Relaxed structures from a DFT study of these cases:
- a Si dangling bond (backed by three C) with Sb in place of the Si near the interface of SiO2 on the polar faces of 4H-SiC
- a Si dangling bond (backed by three C) near the interface of SiO2 on the polar faces of 4H-SiC

They can include metastable forms and reference structures, such as a clean host or a free molecule. Learned potentials proposed many of the starting structures, and made any amorphous part.

A periodic cell (C91H7O63SbSi119, charge +2), relaxed in HSE06:
281
Lattice="11.0972 0 0 -0.4268 11.089 0 -0.8096 0.6209 25.9901" pbc="T T T"
C 4.064 4.631 0.51
C 3.172 7.622 0.637
C 7.97 1.042 0.747
C 4.939 1.631 0.662
C 0.976 5.296 0.737
C 6.16 6.859 0.715
C 8.277 9.029 0.712
C 10.856 0.111 0.781
C 1.893 2.377 0.778
C 10.02 3.047 0.806
C 7.039 3.887 0.793
C 9.191 6.064 0.82
C 0.188 8.287 0.821
C 5.312 9.814 0.796
C 2.324 10.557 0.776
Si 3.634 2.895 1.24
Si 2.758 5.849 1.176
Si 5.741 5.126 1.298
Si 4.881 8.083 1.338
Si 7.041 10.323 1.282
Si 1.465 0.658 1.392
Si 6.603 2.172 1.36
Si 0.613 3.575 1.396
Si 8.744 4.316 1.401
Si -0.219 6.581 1.447
Si 7.859 7.319 1.355
Si 1.901 8.815 1.353
Si 9.986 9.497 1.384
Si 4.04 11.04 1.371
Si 9.64 1.361 1.511
C 2.76 5.84 3.136
C 3.63 2.896 3.174
C 5.736 5.109 3.205
C 7.885 7.316 3.244
C 4.887 8.069 3.229
C 1.915 8.802 3.246
C 7.044 10.309 3.206
C 1.478 0.664 3.276
C 9.612 1.385 3.349
C 6.604 2.148 3.251
C 0.629 3.606 3.279
C 8.745 4.354 3.277
C -0.211 6.568 3.305
C 10.008 9.518 3.272
C 4.044 11.033 3.254
Si 5.32 3.384 3.844
Si 2.352 4.123 3.822
Si 4.458 6.338 3.824
Si 6.602 8.568 3.837
Si 6.181 0.426 3.864
Si 3.195 1.176 3.858
Si 0.221 1.892 3.926
Si 8.309 2.631 3.894
Si 10.455 4.841 3.896
Si 7.447 5.592 3.855
Si 1.508 7.068 3.854
Si 9.591 7.801 3.891
Si 3.616 9.304 3.867
Si 0.628 10.022 3.883
Si 8.736 10.747 3.904
C 2.357 4.124 5.743
C 4.466 6.34 5.737
C 6.604 8.562 5.747
C 6.183 0.414 5.763
C 3.196 1.17 5.768
C 0.214 1.895 5.808
C 8.311 2.631 5.782
C 5.326 3.378 5.751
C 10.456 4.847 5.783
C 7.455 5.593 5.756
C 1.507 7.07 5.76
C 9.598 7.804 5.783
C 3.62 9.301 5.771
C 0.634 10.026 5.787
C 8.738 10.751 5.791
Si 1.495 0.666 6.4
Si 9.592 1.392 6.384
Si 6.599 2.135 6.372
Si 3.627 2.891 6.379
Si 0.655 3.627 6.378
Si 8.741 4.36 6.371
Si 5.743 5.108 6.355
Si 2.777 5.841 6.377
Si -0.203 6.576 6.369
Si 7.878 7.324 6.362
Si 4.898 8.064 6.366
Si 1.92 8.795 6.385
Si 10.024 9.528 6.398
Si 7.029 10.275 6.393
Si 4.05 11.024 6.385
C 1.494 0.668 8.303
C 9.593 1.389 8.265
C 6.598 2.126 8.263
C 3.63 2.884 8.289
C 0.662 3.628 8.269
C 8.75 4.359 8.265
C 5.744 5.111 8.25
C 2.776 5.84 8.294
C -0.195 6.581 8.264
C 7.88 7.33 8.253
C 4.903 8.063 8.274
C 1.921 8.795 8.295
C 10.028 9.533 8.297
C 7.031 10.279 8.294
C 4.049 11.02 8.294
Si 10.056 3.102 8.845
Si 7.011 3.856 8.83
Si 9.181 6.114 8.828
Si 7.89 0.919 8.911
Si 4.902 1.653 8.927
Si 1.928 2.4 8.917
Si 4.055 4.604 8.903
Si 1.07 5.344 8.902
Si 6.181 6.83 8.884
Si 3.208 7.566 8.904
Si 0.212 8.301 8.898
Si 8.311 9.046 8.903
Si 5.327 9.786 8.913
Si 2.348 10.524 8.907
Si -0.65 11.266 8.906
C 10.071 3.09 10.713
C 7.008 3.848 10.688
C 9.184 6.12 10.704
C 7.894 0.926 10.831
C 1.927 2.409 10.831
C 4.068 4.598 10.83
C 1.075 5.341 10.848
C 6.184 6.83 10.791
C 3.212 7.567 10.838
C 0.211 8.293 10.823
C 8.311 9.045 10.808
C 5.328 9.789 10.823
C 2.345 10.528 10.82
C -0.653 11.271 10.808
C 4.901 1.654 10.861
Si 8.754 4.344 11.097
Si 1.481 0.681 11.403
Si 6.622 2.168 11.447
Si 0.617 3.606 11.45
Si 5.805 5.088 11.381
Si 2.802 5.833 11.402
Si -0.231 6.559 11.372
Si 7.893 7.306 11.394
Si 1.918 8.801 11.381
Si 10.018 9.549 11.402
Si 7.037 10.287 11.436
Si 9.6 1.423 11.453
Si 3.622 2.886 11.489
Si 4.93 8.072 11.451
Si 4.051 11.009 11.464
C 8.755 4.323 12.825
C 1.486 0.698 13.263
C 5.866 5.067 13.262
C 7.897 7.266 13.296
C 1.937 8.922 13.328
C 10.026 9.555 13.28
C 7.035 10.29 13.328
C 9.594 1.451 13.437
C 6.631 2.189 13.389
C 0.579 3.619 13.401
C 2.933 5.746 13.368
C -0.373 6.489 13.414
C 4.936 8.075 13.394
C 4.056 11.014 13.381
C 3.612 2.889 13.457
Si 7.664 5.421 13.803
Si 8.354 2.861 13.88
Si 10.181 4.714 13.891
Si 4.683 6.311 13.916
Si 9.541 7.849 13.895
Si 0.594 10.113 13.898
Si 8.731 10.784 13.948
Si 6.196 0.451 13.965
Si 3.177 1.136 13.97
Si 0.229 1.873 14.001
Si 5.361 3.419 13.982
Si 2.28 4.096 14.025
Sb 1.505 7.048 14.037
Si 6.676 8.547 13.965
Si 3.651 9.304 14.027
C 8.713 4.364 15.153
O 4.921 6.259 15.531
O 9.527 7.972 15.519
O 0.658 10.222 15.536
O 6.047 0.461 15.568
O 2.949 1.015 15.593
O 5.436 3.686 15.611
O 1.942 4.462 15.612
O 6.982 8.579 15.591
O 3.358 9.082 15.637
O 8.731 10.524 15.575
O 0.439 1.669 15.655
Si 1.524 0.553 16.242
H 8.695 4.398 16.239
Si 8.457 9.03 16.17
Si 5.195 5.002 16.529
O 2.24 6.871 16.539
Si 2.319 5.238 16.989
Si 2.998 8.319 17.03
Si 6.166 0.73 17.148
H 10.357 1.804 17.105
O 7.405 1.738 17.348
O 3.819 4.848 17.36
O 4.829 1.451 17.715
O 6.26 5.286 17.685
O 8.683 8.955 17.732
O 4.39 8.108 17.795
O 5.945 10.343 17.796
O 1.206 11.466 17.831
O 9.972 1.542 17.946
O 1.957 9.04 18.015
O 1.467 4.819 18.279
Si 8.562 2.147 18.405
O 8.667 3.771 18.521
Si 5.465 9.029 18.617
O 8.86 6.476 18.718
Si 1.387 10.268 18.946
O 6.675 8.041 19.007
Si 8.294 7.976 18.963
Si 4.449 2.235 19.087
O 2.909 2.731 19.077
Si 5.834 5.028 19.278
O 5.406 3.48 19.359
Si 8.64 5.065 19.506
Si 1.845 3.837 19.569
O -0.035 9.959 19.614
H 4.787 5.93 19.742
O 8.134 1.442 19.789
O 4.762 9.566 19.942
O 0.49 3.122 20.07
O 7.169 5.191 20.167
O 2.414 10.575 20.168
O 4.753 1.187 20.26
O 8.931 8.586 20.297
O 9.738 4.876 20.66
Si 3.967 10.762 20.665
O 2.438 4.708 20.815
Si 10.019 9.658 20.825
Si 8.662 1.166 21.288
Si -0.52 3.623 21.255
O 9.218 10.968 21.316
O 9.571 2.452 21.689
O 1.056 6.704 21.753
O -0.271 8.99 22.052
O 7.334 0.96 22.208
Si 1.67 5.256 22.151
O 4.513 10.692 22.183
O 0.443 4.205 22.436
Si 0.194 7.628 22.765
Si 5.614 11.524 23.06
O 9.984 6.773 23.225
O 2.554 5.487 23.482
O 5.211 1.551 23.846
O 1.153 7.928 24.038
O 8.842 4.455 24.13
O 4.127 3.695 24.242
O 9.756 2.025 24.329
O 5.082 5.991 24.325
O 3.94 8.183 24.286
O 6.685 8.237 24.307
O 6.161 10.632 24.275
O 2.62 1.587 24.392
O 2.391 10.121 24.353
O 8.71 10.377 24.357
O 0.002 11.239 24.356
Si 9.599 5.869 24.498
Si 3.686 5.17 24.606
Si 4.077 2.2 24.766
Si 5.322 7.511 24.835
Si 2.445 8.565 24.774
Si 7.315 9.671 24.843
Si 1.501 11.321 24.922
Si 9.634 11.626 24.905
Si 8.802 3.115 25.069
O -0.087 5.663 25.316
O 7.453 2.135 25.363
O 8.566 6.759 25.381
H 1.001 3.006 25.674
H 6.261 4.495 25.689
H -0.639 8.861 25.716
H 4.475 10.448 25.693
